Relaxed structures from a DFT study of a vacancy of Zr next to interstitial H in HfZrO4 (Pc); polar orthorhombic phase, Hf and Zr in alternate (001) planes

They can include metastable forms, forms that only their symmetry keeps from distorting, and reference structures, such as a clean host or a free molecule. Many lattices were held, and may come from another functional. Learned potentials proposed many of the starting structures, and made any amorphous part.

A supercell with the defect (1 H, 16 Hf, 64 O and 15 Zr atoms, charge -3), relaxed in r2SCAN:
96
Lattice="10.5309 0 -0.0159 -0.0154 5.0511 10.1562 5.2654 -10.1022 -0.008" pbc="T T T"
Hf 5.425 -8.993 0.039
Hf 10.725 -8.943 -0.006
Hf 8.075 -6.257 0
Hf 13.352 -6.231 0.005
Hf 2.791 -1.159 -0.005
Hf 8.134 -1.17 0.038
O 9.15 0.363 1.139
O 6.705 -5.234 1.239
O 11.962 -5.197 1.239
O 9.346 -4.914 1.247
O 1.517 -0.071 1.152
O 4.064 -4.852 1.251
O 6.648 -0.24 1.256
O 4.086 0.171 1.255
O 8.525 -2.248 1.701
O 5.928 -7.923 1.821
O 11.232 -7.944 1.802
O 8.581 -7.231 1.823
O 5.9 -2.92 1.823
O 11.184 -2.947 1.833
O 3.283 -2.146 1.832
O 13.819 -7.145 1.865
H 10.802 -2.112 2.137
Zr 10.381 -6.256 2.531
Zr 5.117 -6.232 2.543
Zr 13.017 -3.861 2.546
Zr 7.771 -3.831 2.514
Zr 5.125 -1.177 2.524
Zr 2.437 1.122 2.541
Zr 7.805 1.124 2.515
O 11.778 -5.256 3.787
O 6.493 -5.227 3.808
O 3.876 -4.841 3.804
O 9.14 -4.839 3.811
O 6.511 -0.189 3.79
O 3.921 0.217 3.801
O 1.358 -0.158 3.854
O 9.084 0.292 3.889
O 7.174 -2.837 4.347
O 7.152 -7.865 4.354
O 12.411 -7.894 4.381
O 9.807 -7.223 4.378
O 15.088 -7.219 4.369
O 12.472 -2.903 4.405
O 4.535 -2.174 4.367
O 9.805 -2.184 4.73
Hf 13.341 -6.23 5.035
Hf 5.447 -3.862 5.047
Hf 2.778 -1.139 5.034
Hf 8.134 -1.146 5.05
Hf 10.703 1.089 4.987
Hf 8.066 -6.213 5.055
Hf 10.711 -3.865 5.088
Hf 5.454 1.163 5.055
O 11.951 -5.266 6.33
O 6.674 -5.231 6.311
O 9.305 -4.857 6.347
O 14.578 -4.855 6.287
O 6.664 -0.184 6.322
O 11.919 -0.225 6.342
O 4.021 0.197 6.327
O 9.312 0.211 6.369
O 5.915 -2.893 6.88
O 3.289 -2.155 6.918
O 0.676 2.142 6.885
O 5.915 2.153 6.902
O 3.293 2.895 6.907
O 8.557 2.89 6.875
O 11.198 -2.95 6.983
O 8.497 -2.106 7.026
Zr 15.627 -6.246 7.549
Zr 10.367 -6.231 7.613
Zr 7.71 -3.861 7.624
Zr 13.011 -3.883 7.607
Zr 5.078 -1.19 7.614
Zr 10.34 -1.21 7.589
Zr 2.437 1.179 7.61
Zr 7.72 1.182 7.61
O 6.477 -5.269 8.846
O 14.411 -4.895 8.818
O 11.751 -5.237 8.883
O 9.11 -4.855 8.891
O 6.469 -0.194 8.88
O 11.725 -0.202 8.883
O 3.835 0.188 8.891
O 9.098 0.183 8.905
O 7.148 -2.864 9.433
O 7.145 2.199 9.409
O 9.806 2.838 9.387
O 4.533 2.864 9.447
O 12.457 -2.874 9.464
O 4.539 -2.188 9.462
O 9.815 -2.193 9.47
O 1.894 2.175 9.458
Hf 5.438 1.175 10.142
Hf 10.662 1.157 10.125

A supercell with the defect (1 H, 16 Hf, 64 O and 15 Zr atoms, charge -3), relaxed in HSE06:
96
Lattice="10.5309 0 -0.0159 -0.0154 5.0511 10.1562 5.2654 -10.1022 -0.008" pbc="T T T"
Hf 10.724 -8.938 0.004
Hf 8.076 -6.261 0.013
Hf 13.354 -6.236 0.017
Hf 5.453 -3.869 -0.006
Hf 2.791 -1.161 0.004
Hf 8.131 -1.174 0.044
Hf 5.423 -8.986 0.052
O 9.154 0.354 1.143
O 6.72 -5.221 1.246
O 11.981 -5.189 1.246
O 1.538 -0.047 1.153
O 4.081 -4.864 1.259
O 9.364 -4.931 1.253
O 6.66 -0.232 1.264
O 4.102 0.158 1.26
O 8.531 -2.28 1.671
O 5.94 -7.906 1.81
O 11.246 -7.931 1.79
O 8.596 -7.247 1.81
O 5.909 -2.902 1.809
O 11.2 -2.944 1.819
O 3.294 -2.161 1.818
O 13.835 -7.16 1.854
H 10.797 -2.129 2.137
Zr 10.383 -6.261 2.543
Zr 7.764 -3.829 2.525
Zr 5.125 -1.177 2.532
Zr 7.807 1.126 2.522
Zr 5.115 -6.234 2.557
Zr 13.019 -3.859 2.557
Zr 2.438 1.133 2.556
O 6.475 -5.212 3.813
O 11.763 -5.242 3.791
O 3.859 -4.852 3.809
O 9.122 -4.856 3.81
O 6.502 -0.177 3.791
O 3.915 0.209 3.803
O 1.36 -0.135 3.872
O 9.071 0.296 3.905
O 7.142 -7.844 4.335
O 7.159 -2.824 4.328
O 4.524 -2.184 4.35
O 12.402 -7.88 4.361
O 9.798 -7.234 4.364
O 15.08 -7.224 4.356
O 12.462 -2.888 4.388
O 9.78 -2.208 4.697
Hf 13.338 -6.236 5.046
Hf 2.777 -1.138 5.042
Hf 10.701 1.098 5
Hf 8.065 -6.215 5.065
Hf 5.443 -3.854 5.057
Hf 10.71 -3.857 5.095
Hf 8.138 -1.151 5.058
Hf 5.457 1.167 5.062
O 11.965 -5.253 6.339
O 6.687 -5.217 6.319
O 14.592 -4.867 6.294
O 6.676 -0.168 6.329
O 4.033 0.186 6.334
O 9.319 -4.868 6.353
O 11.932 -0.213 6.356
O 9.328 0.195 6.38
O 5.927 -2.875 6.869
O 3.302 -2.172 6.906
O 0.689 2.159 6.874
O 5.928 2.172 6.886
O 3.302 2.881 6.894
O 8.57 2.873 6.862
O 11.21 -2.928 6.963
O 8.513 -2.122 7.014
Zr 10.362 -6.233 7.62
Zr 15.625 -6.247 7.559
Zr 7.708 -3.856 7.634
Zr 13.008 -3.879 7.615
Zr 5.074 -1.192 7.623
Zr 10.341 -1.21 7.604
Zr 2.435 1.184 7.622
Zr 7.715 1.185 7.619
O 14.392 -4.909 8.818
O 6.459 -5.254 8.851
O 11.73 -5.219 8.883
O 9.092 -4.867 8.892
O 6.452 -0.18 8.882
O 11.708 -0.187 8.888
O 3.818 0.175 8.894
O 9.081 0.173 8.911
O 7.142 -2.85 9.418
O 12.45 -2.863 9.449
O 4.532 -2.197 9.447
O 1.884 2.187 9.443
O 7.132 2.213 9.388
O 9.798 2.827 9.371
O 4.522 2.852 9.429
O 9.808 -2.203 9.457
Hf 10.657 1.159 10.132

A supercell with the defect (1 H, 16 Hf, 64 O and 15 Zr atoms, charge -3), relaxed in PBEsol:
96
Lattice="10.5309 0 -0.0159 -0.0154 5.0511 10.1562 5.2654 -10.1022 -0.008" pbc="T T T"
Hf 5.427 -8.993 0.039
Hf 10.726 -8.944 -0.007
Hf 8.075 -6.258 -0.002
Hf 13.354 -6.233 0.004
Hf 8.135 -1.169 0.035
O 9.149 0.364 1.145
O 6.705 -5.234 1.246
O 11.963 -5.202 1.244
O 1.522 -0.066 1.157
O 4.065 -4.854 1.259
O 9.345 -4.918 1.252
O 6.65 -0.241 1.265
O 4.089 0.17 1.263
O 8.534 -2.261 1.689
O 5.935 -7.919 1.816
O 11.238 -7.941 1.798
O 8.588 -7.235 1.819
O 11.193 -2.956 1.821
O 5.906 -2.916 1.819
O 3.289 -2.152 1.827
O 13.826 -7.15 1.862
H 10.764 -2.133 2.135
Zr 10.382 -6.254 2.529
Zr 5.115 -6.232 2.542
Zr 13.016 -3.866 2.543
Zr 7.766 -3.837 2.513
Zr 5.122 -1.178 2.524
Zr 2.44 1.126 2.542
Zr 7.798 1.123 2.515
O 11.777 -5.256 3.79
O 6.492 -5.226 3.811
O 3.876 -4.839 3.808
O 9.14 -4.836 3.814
O 6.507 -0.188 3.795
O 3.92 0.218 3.804
O 1.359 -0.152 3.86
O 9.077 0.296 3.897
O 7.15 -7.86 4.346
O 7.175 -2.837 4.338
O 12.411 -7.893 4.374
O 9.806 -7.22 4.369
O 15.089 -7.216 4.363
O 12.471 -2.901 4.393
O 4.535 -2.172 4.361
O 9.805 -2.182 4.742
Hf 13.344 -6.229 5.033
Hf 5.449 -3.86 5.045
Hf 2.78 -1.138 5.034
Hf 10.705 1.092 4.989
Hf 8.068 -6.211 5.054
Hf 10.716 -3.866 5.092
Hf 8.131 -1.143 5.057
Hf 5.456 1.166 5.054
O 11.952 -5.264 6.338
O 6.674 -5.229 6.318
O 14.579 -4.853 6.294
O 6.662 -0.181 6.331
O 11.917 -0.224 6.35
O 4.021 0.197 6.335
O 9.305 -4.855 6.356
O 9.311 0.215 6.379
O 5.92 -2.887 6.876
O 3.293 -2.159 6.914
O 0.681 2.147 6.88
O 5.92 2.16 6.896
O 3.298 2.892 6.902
O 8.562 2.889 6.872
O 11.203 -2.947 6.983
O 8.498 -2.107 7.029
Zr 15.624 -6.243 7.547
Zr 10.364 -6.23 7.612
Zr 7.706 -3.862 7.624
Zr 13.01 -3.884 7.607
Zr 5.073 -1.188 7.613
Zr 10.335 -1.209 7.588
Zr 2.432 1.179 7.609
Zr 7.716 1.184 7.61
O 6.474 -5.269 8.849
O 14.41 -4.896 8.821
O 11.75 -5.238 8.887
O 9.108 -4.854 8.895
O 6.468 -0.195 8.883
O 11.724 -0.205 8.885
O 3.833 0.188 8.895
O 9.095 0.183 8.907
O 7.148 -2.867 9.427
O 1.894 2.172 9.448
O 7.144 2.198 9.402
O 9.807 2.839 9.378
O 4.534 2.865 9.44
O 12.46 -2.879 9.459
O 4.541 -2.187 9.454
O 9.816 -2.191 9.464
Hf 5.439 1.175 10.14
Hf 10.661 1.153 10.12
Hf 2.777 3.891 10.15

A supercell with the defect (1 H, 16 Hf, 64 O and 15 Zr atoms, charge -3), relaxed in RPBE:
96
Lattice="10.5309 0 -0.0159 -0.0154 5.0511 10.1562 5.2654 -10.1022 -0.008" pbc="T T T"
Hf 5.423 -9.001 0.031
Hf 8.072 -6.257 -0.011
Hf 13.35 -6.231 -0.007
Hf 8.139 -1.174 0.041
O 9.145 0.368 1.145
O 6.685 -5.247 1.237
O 11.939 -5.208 1.236
O 9.324 -4.894 1.242
O 4.043 -4.838 1.248
O 1.479 -0.111 1.165
O 6.631 -0.249 1.252
O 4.062 0.186 1.251
O 8.524 -2.213 1.748
O 11.219 -7.954 1.819
O 5.918 -7.938 1.84
O 8.566 -7.219 1.845
O 5.891 -2.93 1.845
O 13.805 -7.134 1.884
O 11.17 -2.946 1.859
O 3.271 -2.137 1.856
H 10.849 -2.069 2.13
Zr 10.371 -6.255 2.517
Zr 5.113 -6.228 2.529
Zr 13.011 -3.869 2.535
Zr 7.772 -3.827 2.5
Zr 5.114 -1.175 2.514
Zr 2.425 1.11 2.526
Zr 7.797 1.123 2.507
O 11.787 -5.275 3.776
O 6.506 -5.248 3.798
O 3.889 -4.828 3.795
O 9.152 -4.819 3.803
O 1.345 -0.193 3.823
O 6.514 -0.205 3.781
O 3.921 0.23 3.791
O 9.096 0.283 3.856
O 7.172 -7.9 4.373
O 9.825 -7.203 4.391
O 15.105 -7.209 4.38
O 7.2 -2.863 4.368
O 12.491 -2.928 4.418
O 4.556 -2.154 4.384
O 7.165 2.181 4.41
O 9.845 -2.145 4.759
Hf 8.064 -6.215 5.043
Hf 13.343 -6.232 5.025
Hf 5.45 -3.866 5.037
Hf 2.774 -1.143 5.022
Hf 8.134 -1.144 5.037
Hf 10.702 1.077 4.968
Hf 5.45 1.16 5.048
Hf 10.708 -3.866 5.079
O 11.932 -5.281 6.324
O 6.657 -5.248 6.308
O 9.285 -4.844 6.343
O 14.562 -4.845 6.285
O 6.647 -0.202 6.318
O 11.903 -0.239 6.33
O 4.003 0.205 6.324
O 9.292 0.228 6.359
O 5.904 -2.909 6.901
O 3.275 -2.149 6.939
O 5.902 2.138 6.927
O 11.195 2.127 6.889
O 3.283 2.904 6.925
O 8.545 2.902 6.899
O 11.184 -2.971 7.013
O 8.482 -2.096 7.046
Zr 15.623 -6.248 7.539
Zr 10.361 -6.227 7.604
Zr 7.707 -3.868 7.613
Zr 13.009 -3.894 7.598
Zr 5.073 -1.19 7.602
Zr 10.334 -1.211 7.572
Zr 2.434 1.173 7.596
Zr 7.715 1.175 7.599
O 6.49 -5.287 8.838
O 14.423 -4.882 8.816
O 11.766 -5.261 8.877
O 9.121 -4.842 8.882
O 6.481 -0.214 8.87
O 11.739 -0.223 8.869
O 3.848 0.202 8.881
O 9.111 0.195 8.89
O 7.17 2.171 9.434
O 9.827 2.859 9.407
O 7.166 -2.893 9.452
O 12.475 -2.899 9.478
O 4.557 -2.169 9.478
O 9.832 -2.171 9.484
O 1.914 2.15 9.472
O 4.551 2.885 9.466
Hf 10.711 -3.895 10.137
Hf 5.439 1.172 10.132
Hf 10.666 1.155 10.115
Hf 2.771 3.892 10.144
